Relaxed crystal structures

Sr2Sn3O8 (C2/m), relaxed in r2SCAN:
{"group": "C2/m", "cell": {"a": 11.925, "b": 6.432, "c": 5.405, "beta": 110.43}, "sites": [["Sr", "4i", 0.2804, 0, 0.8384], ["Sn", "2a", 0, 0, 0], ["Sn", "4h", 0, 0.2609, 0.5], ["O", "4i", 0.0965, 0, 0.4083], ["O", "4i", 0.3932, 0, 0.5375], ["O", "8j", 0.1012, 0.2183, 0.8915]]}
